Relaxed structures: Fm-3m HfN(100) on P63mc GaN(10-10)

5 cells of HfN(100) on 3 of GaN(10-10), with [011] along [1-210]; the film is strained by −0.3% and −2.6% in the plane and +0.7% along its normal. The learned potential PET-MAD placed the film on the substrate, for up to three pairs of terminations. DFT then relaxed up to 6 Å on each side of the interface, with the rest of the substrate held and the rest of the film rigid, and the same atoms of each slab alone.

The strained slab of Fm-3m HfN(100) alone (30 Hf and 30 N atoms), relaxed in r2SCAN+rVV10:
60
Lattice="3.1824 0 0 0 15.5482 0 0 0 25.6" pbc="T T F"
N 0.006 3.092 7.049
N 0.006 6.202 7.049
N 0.006 9.311 7.049
N 0.006 12.421 7.049
N 0.006 15.53 7.049
Hf 1.597 1.537 7.246
Hf 1.597 4.647 7.246
Hf 1.597 7.756 7.246
Hf 1.597 10.866 7.246
Hf 1.597 13.976 7.246
N 1.597 1.537 9.352
Hf 0.006 3.092 9.44
N 1.597 4.647 9.352
Hf 0.006 6.202 9.44
N 1.597 7.757 9.352
Hf 0.006 9.312 9.44
N 1.597 10.866 9.352
Hf 0.006 12.421 9.44
N 1.597 13.976 9.352
Hf 0.006 15.531 9.44
Hf 1.597 1.538 11.596
Hf 1.597 4.647 11.596
Hf 1.597 7.757 11.596
Hf 1.597 10.867 11.596
Hf 1.597 13.976 11.596
N 0.006 3.093 11.722
N 0.006 6.202 11.722
N 0.006 9.312 11.722
N 0.006 12.421 11.722
N 0.006 15.531 11.722
N 1.597 1.538 13.928
Hf 0.006 3.093 13.928
N 1.597 4.647 13.928
Hf 0.006 6.202 13.928
N 1.597 7.757 13.928
Hf 0.006 9.312 13.928
N 1.597 10.867 13.928
Hf 0.006 12.421 13.928
N 1.597 13.976 13.928
Hf 0.006 15.531 13.928
Hf 1.598 1.536 16.189
N 0.009 3.091 16.203
Hf 1.598 4.646 16.189
N 0.009 6.201 16.203
Hf 1.598 7.755 16.189
N 0.009 9.311 16.203
Hf 1.598 10.865 16.189
N 0.009 12.42 16.203
Hf 1.598 13.975 16.189
N 0.009 15.53 16.203
Hf 0.011 3.092 18.357
Hf 0.011 6.202 18.357
Hf 0.011 9.312 18.357
Hf 0.011 12.421 18.357
Hf 0.011 15.531 18.357
N 1.603 1.538 18.574
N 1.603 4.647 18.574
N 1.603 7.757 18.574
N 1.603 10.867 18.574
N 1.603 13.976 18.574
